Relaxed structures from a DFT study of Cl substituting for Si at the coincidence interface of tetragonal WSi2(110) with Si-terminated 3C-SiC(111)

They can include metastable forms and reference structures, such as a clean host or a free molecule. Learned potentials proposed many of the starting structures, and made any amorphous part.

A periodic cell (C36ClSi83W24), relaxed in r2SCAN with the first 30 atoms held:
144
Lattice="9.0288 0 0 4.4595 7.8506 0 -0.4558 -0.2653 24.1476" pbc="T T T"
Si -0.055 -0.036 20.827
Si 7.448 2.585 20.827
Si 1.467 2.605 20.884
Si 4.468 2.589 20.877
Si 2.936 5.221 20.877
Si 5.922 5.197 20.877
Si 2.953 -0.04 21.004
Si 5.972 -0.029 20.993
Si 8.93 5.203 21.004
C 8.975 1.719 21.373
C 4.418 4.322 21.438
C 2.96 1.753 21.627
C 5.986 1.76 21.574
C 7.391 4.273 21.568
C 10.493 4.323 21.627
C 5.844 6.931 21.568
C 8.92 6.942 21.581
C 11.993 6.951 21.574
Si 8.912 1.683 23.246
Si 4.374 4.296 23.319
Si 4.36 1.635 23.593
W 6.633 2.965 23.634
Si 11.082 5.598 23.593
W 4.332 6.918 23.634
Si 2.108 0.339 23.692
Si 6.671 0.378 23.738
W 2.113 2.98 23.669
Si 8.842 4.28 23.692
Si 6.616 5.601 23.697
W 8.863 6.909 23.809
Si 1.434 -0.019 1.74
Si 1.453 2.596 1.689
Si 5.958 2.609 1.72
Si 3.679 3.892 1.685
Si 8.198 3.871 1.74
Si 3.689 6.507 1.72
W 3.712 1.28 1.796
W 8.227 1.283 1.803
W 5.935 5.205 1.778
W 10.452 5.21 1.796
Si 8.184 6.514 1.805
Si 10.442 7.828 1.804
Si 2.592 0.634 4.017
Si 7.115 0.637 4.018
Si 4.827 1.934 4.02
Si 9.345 1.934 4.025
W 2.567 3.245 4.019
W 7.08 3.245 4.028
Si 4.819 4.555 4.003
Si 9.338 4.556 4.017
Si 7.052 5.855 4.012
Si 11.573 5.857 4.02
W 4.796 7.169 4.028
W 9.314 7.172 4.052
Si 1.462 -0.025 6.289
Si 5.975 -0.027 6.318
W 3.715 1.276 6.283
W 8.229 1.285 6.286
Si 1.449 2.594 6.275
Si 5.965 2.591 6.285
Si 3.68 3.892 6.275
Si 8.207 3.898 6.289
W 5.948 5.212 6.259
W 10.452 5.215 6.282
Si 3.677 6.523 6.285
Si 8.206 6.526 6.301
W 7.084 3.238 8.509
W 2.595 3.261 8.462
Si 4.81 4.55 8.477
Si 7.086 5.875 8.517
W 4.793 7.176 8.509
Si 7.121 0.64 8.637
Si 2.571 0.672 8.607
Si 4.83 1.924 8.585
Si 9.356 1.94 8.581
Si 9.361 4.518 8.607
Si 11.565 5.865 8.585
W 9.324 7.177 8.582
W 5.929 5.202 10.61
Si 3.744 3.929 10.668
W 3.683 1.305 10.85
W 8.238 1.29 10.819
Si 5.958 2.622 10.821
Si 8.097 3.968 10.765
W 10.461 5.173 10.849
Si 3.7 6.5 10.82
Si 8.176 6.509 10.815
Si 5.927 7.695 10.765
Si 5.99 -0.018 11.016
Cl 1.428 2.582 11.49
Si 5.937 5.207 13.149
Si -0.083 0.022 13.261
Si 3.024 0.035 13.287
Si 4.407 2.515 13.257
Si 7.485 2.532 13.261
Si 2.841 5.205 13.257
Si 9.03 5.228 13.287
Si 5.976 -0.026 13.364
Si 1.436 2.587 13.697
C 4.41 4.318 13.825
C 7.471 4.329 13.851
C 5.932 6.974 13.851
C 5.954 1.722 13.959
C 11.945 6.942 13.959
C 8.94 6.954 13.993
C 2.954 1.714 14.094
C 8.955 1.708 14.074
C 10.456 4.337 14.094
Si 5.955 1.719 15.843
Si 4.429 4.329 15.759
Si 7.459 4.336 15.79
Si 11.942 6.944 15.843
Si 5.932 6.959 15.79
Si 2.966 1.711 15.948
Si 8.956 1.708 15.937
Si 10.459 4.349 15.948
Si 8.934 6.95 15.868
C 5.94 3.473 16.429
C 4.431 6.065 16.429
C 1.452 0.829 16.521
C 4.473 0.831 16.536
C 7.446 0.829 16.499
C 2.958 3.472 16.513
C 8.944 3.469 16.521
C 7.43 6.075 16.473
C 10.439 6.095 16.536
Si 5.943 3.465 18.328
Si 4.426 6.071 18.328
Si 1.454 0.835 18.393
Si 4.464 0.825 18.423
Si 7.452 0.833 18.373
Si 2.953 3.469 18.38
Si 8.951 3.467 18.393
Si 7.434 6.078 18.39
Si 10.429 6.089 18.423
C -0.059 -0.043 18.962
C 1.453 2.596 19.002
C 4.453 2.577 19.002
C 7.44 2.585 18.962
C 2.918 5.214 19.002
C 5.93 5.202 18.988
C 2.945 -0.031 19.074
C 5.974 -0.027 19.084
C 8.934 5.192 19.074

A periodic cell (C36ClSi83W24), relaxed in r2SCAN with the first 30 atoms held:
144
Lattice="9.0288 0 0 4.4595 7.8506 0 -0.4558 -0.2653 24.1476" pbc="T T T"
Si -0.055 -0.036 20.827
Si 7.448 2.585 20.827
Si 1.467 2.605 20.884
Si 4.468 2.589 20.877
Si 2.936 5.221 20.877
Si 5.922 5.197 20.877
Si 2.953 -0.04 21.004
Si 5.972 -0.029 20.993
Si 8.93 5.203 21.004
C 8.975 1.719 21.373
C 4.418 4.322 21.438
C 2.96 1.753 21.627
C 5.986 1.76 21.574
C 7.391 4.273 21.568
C 10.493 4.323 21.627
C 5.844 6.931 21.568
C 8.92 6.942 21.581
C 11.993 6.951 21.574
Si 8.912 1.683 23.246
Si 4.374 4.296 23.319
Si 4.36 1.635 23.593
W 6.633 2.965 23.634
Si 11.082 5.598 23.593
W 4.332 6.918 23.634
Si 2.108 0.339 23.692
Si 6.671 0.378 23.738
W 2.113 2.98 23.669
Si 8.842 4.28 23.692
Si 6.616 5.601 23.697
W 8.863 6.909 23.809
Si 5.955 2.607 1.718
Si 10.479 2.595 1.687
Si 3.675 3.889 1.685
Si 8.194 3.87 1.74
Si 3.686 6.506 1.718
Si 5.89 7.829 1.74
W 3.707 1.279 1.794
W 8.225 1.283 1.802
W 5.928 5.201 1.776
W 10.449 5.207 1.794
Si 8.179 6.511 1.801
Si 10.439 7.827 1.802
Si 2.585 0.63 4.015
Si 7.112 0.636 4.015
Si 4.82 1.931 4.015
Si 9.341 1.933 4.022
W 2.559 3.241 4.023
W 7.074 3.242 4.025
Si 4.807 4.549 4.004
Si 9.331 4.553 4.015
Si 7.04 5.848 4.006
Si 11.566 5.854 4.015
W 4.79 7.166 4.025
W 9.306 7.168 4.042
Si 1.447 -0.03 6.281
Si 5.967 -0.031 6.278
W 3.694 1.29 6.28
W 8.216 1.278 6.282
Si 1.441 2.59 6.301
Si 5.951 2.586 6.285
Si 3.662 3.883 6.289
Si 8.195 3.889 6.282
W 5.92 5.197 6.257
W 10.452 5.191 6.28
Si 3.665 6.513 6.285
Si 8.187 6.516 6.278
W 9.274 7.149 8.449
W 7.078 3.234 8.506
Si 4.783 4.536 8.505
Si 7.06 5.861 8.481
W 4.785 7.173 8.505
Si 2.583 0.635 8.569
Si 7.093 0.625 8.569
Si 4.846 1.888 8.603
Si 9.326 1.924 8.634
W 2.546 3.233 8.584
Si 9.333 4.549 8.569
Si 11.542 5.898 8.603
W 5.948 5.214 10.606
Si 8.109 6.472 10.684
Si 1.465 -0.032 10.777
W 3.751 1.243 10.842
W 8.185 1.26 10.82
Si 5.955 2.741 10.786
Si 3.665 3.885 10.799
Si 8.201 3.907 10.776
W 10.439 5.264 10.841
Si 3.801 6.441 10.785
Si 1.427 2.583 11.11
Cl 5.999 -0.012 11.405
Si 5.959 5.22 13.14
Si -0.063 0.055 13.266
Si 3.028 0.076 13.274
Si 4.396 2.522 13.266
Si 7.523 2.534 13.266
Si 2.841 5.193 13.266
Si 9.068 5.212 13.274
Si 1.456 2.599 13.469
Si 5.997 -0.013 13.584
C 4.431 4.33 13.826
C 7.49 4.337 13.844
C 5.947 6.987 13.844
C 5.968 1.744 13.972
C 11.971 6.944 13.972
C 8.942 6.956 13.984
C 2.951 1.734 14.096
C 8.987 1.727 14.075
C 10.471 4.326 14.096
Si 4.438 4.334 15.762
Si 7.475 4.34 15.786
Si 5.943 6.972 15.786
Si 2.963 1.726 15.931
Si 5.965 1.734 15.873
Si 8.983 1.724 15.921
Si 10.471 4.34 15.931
Si 11.961 6.946 15.873
Si 8.937 6.953 15.884
C 5.953 3.486 16.432
C 4.448 6.07 16.432
C 1.463 0.835 16.522
C 4.476 0.839 16.534
C 7.464 0.84 16.501
C 2.969 3.479 16.516
C 8.955 3.475 16.522
C 7.435 6.078 16.47
C 10.447 6.093 16.534
Si 5.95 3.471 18.333
Si 4.434 6.075 18.333
Si 1.46 0.84 18.391
Si 4.467 0.83 18.423
Si 7.461 0.839 18.376
Si 2.958 3.473 18.378
Si 8.958 3.471 18.391
Si 7.44 6.081 18.392
Si 10.434 6.09 18.423
C -0.053 -0.04 18.962
C 1.458 2.6 19.002
C 4.458 2.581 19.002
C 7.446 2.59 18.962
C 2.924 5.217 19.002
C 5.936 5.205 18.989
C 2.95 -0.029 19.074
C 5.98 -0.024 19.082
C 8.939 5.195 19.074

A periodic cell (C36ClSi83W24), relaxed in r2SCAN with the first 30 atoms held:
144
Lattice="9.0288 0 0 4.4595 7.8506 0 -0.4558 -0.2653 24.1476" pbc="T T T"
Si -0.055 -0.036 20.827
Si 7.448 2.585 20.827
Si 1.467 2.605 20.884
Si 4.468 2.589 20.877
Si 2.936 5.221 20.877
Si 5.922 5.197 20.877
Si 2.953 -0.04 21.004
Si 5.972 -0.029 20.993
Si 8.93 5.203 21.004
C 8.975 1.719 21.373
C 4.418 4.322 21.438
C 2.96 1.753 21.627
C 5.986 1.76 21.574
C 7.391 4.273 21.568
C 10.493 4.323 21.627
C 5.844 6.931 21.568
C 8.92 6.942 21.581
C 11.993 6.951 21.574
Si 8.912 1.683 23.246
Si 4.374 4.296 23.319
Si 4.36 1.635 23.593
W 6.633 2.965 23.634
Si 11.082 5.598 23.593
W 4.332 6.918 23.634
Si 2.108 0.339 23.692
Si 6.671 0.378 23.738
W 2.113 2.98 23.669
Si 8.842 4.28 23.692
Si 6.616 5.601 23.697
W 8.863 6.909 23.809
Si 1.489 2.589 1.687
Si 5.993 2.601 1.717
Si 3.715 3.885 1.674
Si 8.232 3.863 1.733
Si 3.726 6.499 1.713
Si 5.929 7.823 1.734
W 3.748 1.275 1.79
W 8.266 1.277 1.791
W 5.971 5.198 1.774
W 10.488 5.203 1.787
Si 8.218 6.505 1.803
Si 10.477 7.821 1.796
Si 2.661 0.618 4.008
Si 7.185 0.621 4.007
Si 4.896 1.918 4.01
Si 9.416 1.92 4.009
W 2.638 3.231 4.009
W 7.147 3.229 4.015
Si 4.887 4.54 4
Si 9.403 4.539 4.002
Si 7.119 5.838 4.004
Si 11.646 5.845 3.993
W 4.867 7.156 4.018
W 9.382 7.156 4.038
W 10.56 5.186 6.243
Si 1.57 -0.051 6.281
Si 6.078 -0.048 6.301
W 3.815 1.255 6.266
W 8.329 1.271 6.264
Si 1.556 2.57 6.264
Si 6.063 2.565 6.275
Si 3.786 3.868 6.268
Si 8.303 3.872 6.267
W 6.051 5.179 6.258
Si 3.788 6.501 6.264
Si 8.293 6.499 6.282
Si 9.514 1.845 8.532
W 2.71 3.2 8.464
W 7.223 3.202 8.52
Si 4.947 4.509 8.507
Si 9.477 4.597 8.465
Si 11.735 5.833 8.515
W 4.927 7.14 8.481
W 9.476 7.164 8.489
Si 2.755 0.58 8.644
Si 7.236 0.587 8.595
Si 4.966 1.909 8.572
Si 7.21 5.864 8.555
Si 8.778 3.463 10.421
W 10.72 5.121 10.641
W 6.045 5.155 10.65
Si 3.86 3.835 10.72
Si 1.672 -0.115 10.812
W 8.377 1.113 10.782
W 3.88 1.327 10.831
Si 3.881 6.396 10.768
Si 6.096 -0.117 10.887
Si 6.176 2.584 10.873
Si 1.706 2.499 11.235
Cl 8.395 5.586 11.508
Si 8.857 0.027 13.249
Si 5.795 5.203 13.199
Si 11.756 5.202 13.204
Si 5.876 -0.049 13.319
Si 2.909 0.067 13.312
Si 4.301 2.481 13.255
Si 7.375 2.528 13.315
Si 1.346 2.575 13.501
Si 8.791 5.209 13.642
C 4.282 4.298 13.831
C 11.852 6.932 13.941
C 5.832 6.973 13.879
C 5.854 1.692 13.961
C 7.288 4.295 13.98
C 10.321 4.343 14.048
C 8.833 6.973 14.031
C 2.849 1.723 14.123
C 8.862 1.712 14.063
Si 4.34 4.321 15.76
Si 11.871 6.941 15.828
Si 5.854 6.961 15.804
Si 2.88 1.714 15.944
Si 5.882 1.702 15.855
Si 8.889 1.708 15.919
Si 7.344 4.314 15.88
Si 10.377 4.343 15.927
Si 8.861 6.968 15.915
C 4.359 6.058 16.429
C 1.379 0.828 16.528
C 7.383 0.823 16.5
C 2.872 3.474 16.51
C 5.839 3.451 16.465
C 8.872 3.463 16.529
C 7.356 6.076 16.499
C 10.371 6.09 16.535
C 4.396 0.84 16.557
Si 5.889 3.455 18.349
Si 4.383 6.068 18.328
Si 1.41 0.835 18.395
Si 4.42 0.826 18.434
Si 7.413 0.828 18.372
Si 2.904 3.471 18.378
Si 8.912 3.462 18.398
Si 7.391 6.078 18.406
Si 10.39 6.086 18.424
C -0.097 -0.047 18.965
C 1.415 2.594 19.006
C 4.404 2.575 19.013
C 7.401 2.581 18.965
C 2.88 5.213 19.006
C 5.89 5.197 18.992
C 2.905 -0.031 19.082
C 5.938 -0.029 19.086
C 8.898 5.189 19.078

A periodic cell (C36Si84W24), relaxed in r2SCAN with the first 30 atoms held:
144
Lattice="9.0288 0 0 4.4595 7.8506 0 -0.4558 -0.2653 24.1476" pbc="T T T"
Si -0.055 -0.036 20.827
Si 7.448 2.585 20.827
Si 1.467 2.605 20.884
Si 4.468 2.589 20.877
Si 2.936 5.221 20.877
Si 5.922 5.197 20.877
Si 2.953 -0.04 21.004
Si 5.972 -0.029 20.993
Si 8.93 5.203 21.004
C 8.975 1.719 21.373
C 4.418 4.322 21.438
C 2.96 1.753 21.627
C 5.986 1.76 21.574
C 7.391 4.273 21.568
C 10.493 4.323 21.627
C 5.844 6.931 21.568
C 8.92 6.942 21.581
C 11.993 6.951 21.574
Si 8.912 1.683 23.246
Si 4.374 4.296 23.319
Si 4.36 1.635 23.593
W 6.633 2.965 23.634
Si 11.082 5.598 23.593
W 4.332 6.918 23.634
Si 2.108 0.339 23.692
Si 6.671 0.378 23.738
W 2.113 2.98 23.669
Si 8.842 4.28 23.692
Si 6.616 5.601 23.697
W 8.863 6.909 23.809
Si 1.452 2.596 1.695
Si 5.957 2.608 1.726
Si 3.677 3.89 1.692
Si 8.196 3.87 1.747
Si 3.688 6.507 1.726
Si 5.891 7.83 1.747
W 3.709 1.279 1.804
W 8.225 1.282 1.811
W 5.933 5.203 1.786
W 10.451 5.208 1.804
Si 8.182 6.513 1.812
Si 10.44 7.827 1.811
Si 2.588 0.632 4.029
Si 7.113 0.636 4.032
Si 4.824 1.932 4.032
Si 9.342 1.933 4.04
W 2.563 3.243 4.038
W 7.077 3.243 4.042
Si 4.814 4.552 4.019
Si 9.335 4.553 4.03
Si 7.046 5.852 4.025
Si 11.569 5.856 4.032
W 4.793 7.167 4.042
W 9.31 7.169 4.064
Si 1.454 -0.029 6.308
Si 5.972 -0.028 6.327
W 3.705 1.282 6.298
W 8.222 1.281 6.297
Si 1.444 2.591 6.313
Si 5.958 2.589 6.307
Si 3.674 3.889 6.304
Si 8.2 3.894 6.308
W 5.934 5.204 6.281
W 10.452 5.203 6.299
Si 3.672 6.517 6.307
Si 8.194 6.52 6.313
W 7.079 3.238 8.524
Si 4.794 4.541 8.537
Si 7.074 5.868 8.547
W 4.79 7.172 8.524
Si 2.587 0.634 8.604
Si 7.106 0.632 8.639
Si 4.825 1.926 8.613
Si 9.342 1.933 8.633
W 2.551 3.236 8.56
Si 9.335 4.552 8.604
Si 11.564 5.859 8.613
W 9.318 7.174 8.561
W 5.937 5.206 10.641
Si 1.458 -0.04 10.818
W 3.712 1.278 10.829
W 8.22 1.28 10.802
Si 5.965 2.626 10.845
Si 3.674 3.888 10.829
Si 8.192 3.903 10.818
W 10.451 5.212 10.829
Si 3.708 6.505 10.845
Si 8.168 6.505 10.844
Si 5.978 -0.025 11.029
Si 1.443 2.591 11.097
Si 5.947 5.212 13.164
Si -0.073 0.024 13.269
Si 3.032 0.05 13.289
Si 4.404 2.515 13.264
Si 7.492 2.54 13.269
Si 2.84 5.202 13.264
Si 9.048 5.226 13.289
Si 5.981 -0.023 13.368
Si 1.454 2.597 13.458
C 4.417 4.321 13.83
C 7.482 4.334 13.855
C 5.942 6.979 13.855
C 5.959 1.727 13.954
C 8.973 1.718 14.039
C 11.952 6.943 13.954
C 8.945 6.956 13.989
C 2.948 1.725 14.081
C 10.463 4.326 14.081
Si 5.958 1.721 15.841
Si 4.432 4.33 15.762
Si 7.467 4.338 15.79
Si 11.946 6.946 15.841
Si 5.938 6.965 15.791
Si 2.961 1.72 15.922
Si 8.972 1.717 15.903
Si 10.464 4.34 15.922
Si 8.939 6.953 15.864
C 5.946 3.475 16.429
C 4.437 6.068 16.429
C 1.455 0.834 16.514
C 4.473 0.836 16.529
C 7.457 0.835 16.488
C 2.961 3.474 16.511
C 8.951 3.469 16.514
C 7.434 6.077 16.474
C 10.443 6.091 16.529
Si 5.946 3.466 18.327
Si 4.429 6.073 18.327
Si 1.456 0.839 18.386
Si 4.465 0.828 18.415
Si 7.457 0.836 18.364
Si 2.954 3.47 18.374
Si 8.955 3.467 18.385
Si 7.437 6.079 18.388
Si 10.432 6.088 18.415
C -0.056 -0.041 18.962
C 1.456 2.598 19.004
C 4.455 2.578 19.003
C 7.443 2.586 18.962
C 2.92 5.215 19.003
C 5.932 5.203 18.99
C 2.947 -0.029 19.074
C 5.978 -0.026 19.081
C 8.937 5.192 19.074

A periodic cell (C36ClSi83W24), relaxed in r2SCAN with the first 30 atoms held:
144
Lattice="9.0288 0 0 4.4595 7.8506 0 -0.4558 -0.2653 24.1476" pbc="T T T"
Si -0.055 -0.036 20.827
Si 7.448 2.585 20.827
Si 1.467 2.605 20.884
Si 4.468 2.589 20.877
Si 2.936 5.221 20.877
Si 5.922 5.197 20.877
Si 2.953 -0.04 21.004
Si 5.972 -0.029 20.993
Si 8.93 5.203 21.004
C 8.975 1.719 21.373
C 4.418 4.322 21.438
C 2.96 1.753 21.627
C 5.986 1.76 21.574
C 7.391 4.273 21.568
C 10.493 4.323 21.627
C 5.844 6.931 21.568
C 8.92 6.942 21.581
C 11.993 6.951 21.574
Si 8.912 1.683 23.246
Si 4.374 4.296 23.319
Si 4.36 1.635 23.593
W 6.633 2.965 23.634
Si 11.082 5.598 23.593
W 4.332 6.918 23.634
Si 2.108 0.339 23.692
Si 6.671 0.378 23.738
W 2.113 2.98 23.669
Si 8.842 4.28 23.692
Si 6.616 5.601 23.697
W 8.863 6.909 23.809
Si 1.442 2.546 1.682
Si 5.95 2.556 1.715
Si 3.669 3.84 1.691
Si 8.19 3.818 1.739
Si 3.678 6.454 1.714
Si 5.882 7.777 1.739
W 3.698 1.228 1.795
W 8.215 1.228 1.806
W 5.921 5.15 1.774
W 10.439 5.158 1.794
Si 8.173 6.459 1.799
Si 10.433 7.775 1.805
Si 2.567 0.529 4.003
Si 7.095 0.533 4.013
Si 4.809 1.833 4.014
Si 9.326 1.833 4.027
W 2.545 3.142 4.018
W 7.061 3.147 4.022
Si 4.797 4.453 4.002
Si 9.32 4.454 4.015
Si 7.028 5.75 4.012
Si 11.551 5.753 4.021
W 4.773 7.064 4.026
W 9.29 7.068 4.046
W 3.68 1.129 6.259
W 8.189 1.136 6.269
Si 1.422 2.443 6.301
Si 5.936 2.442 6.273
Si 3.652 3.746 6.277
Si 8.181 3.747 6.28
W 5.909 5.046 6.27
W 10.43 5.051 6.279
Si 3.64 6.362 6.294
Si 8.17 6.367 6.296
Si 5.878 7.667 6.275
Si 10.404 7.664 6.3
Si 2.545 0.41 8.529
Si 4.75 1.758 8.501
W 2.496 3.028 8.497
W 7.06 3.045 8.516
Si 4.739 4.361 8.542
Si 7.034 5.662 8.542
W 4.755 6.965 8.497
W 9.291 6.963 8.515
Si 7.09 0.394 8.569
Si 9.323 1.735 8.571
Si 9.305 4.367 8.591
Si 11.538 5.61 8.679
Si 6.065 2.022 10.515
W 3.671 0.956 10.666
W 5.91 5.007 10.671
Si 5.919 7.539 10.748
W 8.273 0.997 10.756
Si 8.131 6.259 10.806
Si 1.456 2.326 10.86
Si 8.091 3.629 10.867
W 10.314 4.987 10.915
Si 3.664 6.25 10.867
Si 10.417 7.538 11.088
Cl 4.191 3.242 11.505
Si -0.014 0.142 13.22
Si 3.115 0.163 13.219
Si 6.035 5.34 13.205
Si 7.575 2.69 13.271
Si 9.087 5.339 13.311
Si 2.954 5.362 13.35
Si 6.031 0.059 13.371
Si 1.538 2.767 13.359
Si 4.525 2.779 13.596
C 6.011 7.116 13.842
C 6.041 1.844 13.92
C 7.546 4.45 13.917
C 3.031 1.871 14.018
C 9.073 1.86 13.971
C 4.514 4.53 14.008
C 8.992 7.067 14.011
C 12.021 7.088 13.994
C 10.543 4.465 14.077
Si 7.519 4.43 15.824
Si 5.989 7.061 15.782
Si 3.008 1.819 15.9
Si 6.021 1.808 15.861
Si 9.041 1.824 15.861
Si 10.52 4.437 15.928
Si 4.495 4.469 15.875
Si 8.981 7.037 15.867
Si 11.998 7.043 15.865
C 1.508 0.93 16.489
C 4.518 0.925 16.512
C 7.524 0.937 16.473
C 3.008 3.561 16.523
C 6 3.556 16.462
C 9.007 3.554 16.514
C 4.489 6.192 16.483
C 7.474 6.166 16.487
C 10.489 6.181 16.537
Si 1.486 0.895 18.377
Si 4.491 0.881 18.41
Si 7.493 0.894 18.363
Si 2.979 3.52 18.386
Si 5.977 3.514 18.351
Si 8.988 3.517 18.388
Si 4.459 6.139 18.357
Si 7.463 6.131 18.396
Si 10.459 6.14 18.42
C -0.028 0.017 18.964
C 1.48 2.642 19.005
C 4.478 2.622 19.004
C 7.474 2.634 18.965
C 5.957 5.249 18.998
C 2.945 5.262 19.006
C 2.971 0.019 19.067
C 6.004 0.024 19.071
C 8.961 5.237 19.072

A periodic cell (C36Si84W24), relaxed in r2SCAN with the first 30 atoms held:
144
Lattice="9.0288 0 0 4.4595 7.8506 0 -0.4558 -0.2653 24.1476" pbc="T T T"
Si -0.055 -0.036 20.827
Si 7.448 2.585 20.827
Si 1.467 2.605 20.884
Si 4.468 2.589 20.877
Si 2.936 5.221 20.877
Si 5.922 5.197 20.877
Si 2.953 -0.04 21.004
Si 5.972 -0.029 20.993
Si 8.93 5.203 21.004
C 8.975 1.719 21.373
C 4.418 4.322 21.438
C 2.96 1.753 21.627
C 5.986 1.76 21.574
C 7.391 4.273 21.568
C 10.493 4.323 21.627
C 5.844 6.931 21.568
C 8.92 6.942 21.581
C 11.993 6.951 21.574
Si 8.912 1.683 23.246
Si 4.374 4.296 23.319
Si 4.36 1.635 23.593
W 6.633 2.965 23.634
Si 11.082 5.598 23.593
W 4.332 6.918 23.634
Si 2.108 0.339 23.692
Si 6.671 0.378 23.738
W 2.113 2.98 23.669
Si 8.842 4.28 23.692
Si 6.616 5.601 23.697
W 8.863 6.909 23.809
Si 1.453 2.596 1.695
Si 5.958 2.608 1.726
Si 3.678 3.89 1.692
Si 8.197 3.87 1.747
Si 3.689 6.507 1.726
Si 5.892 7.829 1.747
W 3.71 1.279 1.804
W 8.226 1.282 1.811
W 5.934 5.203 1.787
W 10.452 5.208 1.804
Si 8.183 6.513 1.812
Si 10.441 7.827 1.811
Si 2.59 0.631 4.03
Si 7.115 0.635 4.032
Si 4.826 1.931 4.032
Si 9.344 1.933 4.04
W 2.565 3.242 4.038
W 7.079 3.243 4.042
Si 4.815 4.552 4.019
Si 9.336 4.553 4.03
Si 7.048 5.851 4.025
Si 11.571 5.855 4.032
W 4.795 7.166 4.042
W 9.311 7.168 4.064
Si 1.456 -0.03 6.308
Si 5.974 -0.029 6.327
W 3.707 1.282 6.299
W 8.224 1.28 6.297
Si 1.446 2.59 6.314
Si 5.96 2.588 6.307
Si 3.676 3.888 6.304
Si 8.201 3.893 6.308
W 5.936 5.203 6.281
W 10.454 5.203 6.299
Si 3.674 6.516 6.307
Si 8.197 6.519 6.313
W 7.082 3.237 8.524
Si 4.796 4.54 8.538
Si 7.076 5.867 8.547
W 4.792 7.171 8.524
Si 2.59 0.633 8.605
Si 7.108 0.631 8.639
Si 4.827 1.925 8.613
Si 9.345 1.932 8.633
W 2.554 3.235 8.561
Si 9.337 4.551 8.604
Si 11.567 5.859 8.613
W 9.321 7.174 8.561
W 5.939 5.206 10.641
Si 1.46 -0.041 10.818
W 3.714 1.277 10.829
W 8.222 1.279 10.802
Si 5.968 2.626 10.846
Si 3.676 3.888 10.829
Si 8.194 3.902 10.818
W 10.453 5.211 10.83
Si 3.71 6.505 10.846
Si 8.17 6.505 10.844
Si 5.98 -0.026 11.029
Si 1.445 2.591 11.097
Si 5.948 5.213 13.164
Si -0.072 0.025 13.269
Si 3.033 0.051 13.288
Si 4.405 2.516 13.263
Si 7.493 2.541 13.269
Si 2.841 5.203 13.264
Si 9.049 5.227 13.289
Si 5.983 -0.022 13.368
Si 1.455 2.598 13.458
C 4.419 4.322 13.83
C 7.483 4.335 13.855
C 5.943 6.981 13.854
C 5.96 1.728 13.954
C 8.974 1.719 14.039
C 11.953 6.944 13.954
C 8.945 6.957 13.989
C 2.949 1.726 14.081
C 10.464 4.327 14.081
Si 5.959 1.721 15.84
Si 4.432 4.33 15.762
Si 7.468 4.338 15.791
Si 11.946 6.947 15.841
Si 5.938 6.966 15.79
Si 2.961 1.721 15.922
Si 8.972 1.718 15.903
Si 10.465 4.341 15.922
Si 8.94 6.954 15.864
C 5.947 3.476 16.429
C 4.437 6.069 16.429
C 1.456 0.835 16.514
C 4.473 0.837 16.529
C 7.458 0.836 16.488
C 2.962 3.474 16.511
C 8.952 3.469 16.514
C 7.435 6.078 16.474
C 10.444 6.092 16.529
Si 5.946 3.467 18.327
Si 4.429 6.073 18.327
Si 1.456 0.839 18.386
Si 4.465 0.828 18.415
Si 7.458 0.836 18.364
Si 2.955 3.47 18.374
Si 8.956 3.467 18.386
Si 7.438 6.08 18.388
Si 10.432 6.089 18.415
C -0.056 -0.041 18.962
C 1.456 2.598 19.004
C 4.455 2.579 19.003
C 7.443 2.587 18.962
C 2.92 5.215 19.003
C 5.933 5.203 18.99
C 2.947 -0.029 19.074
C 5.978 -0.025 19.081
C 8.937 5.192 19.074
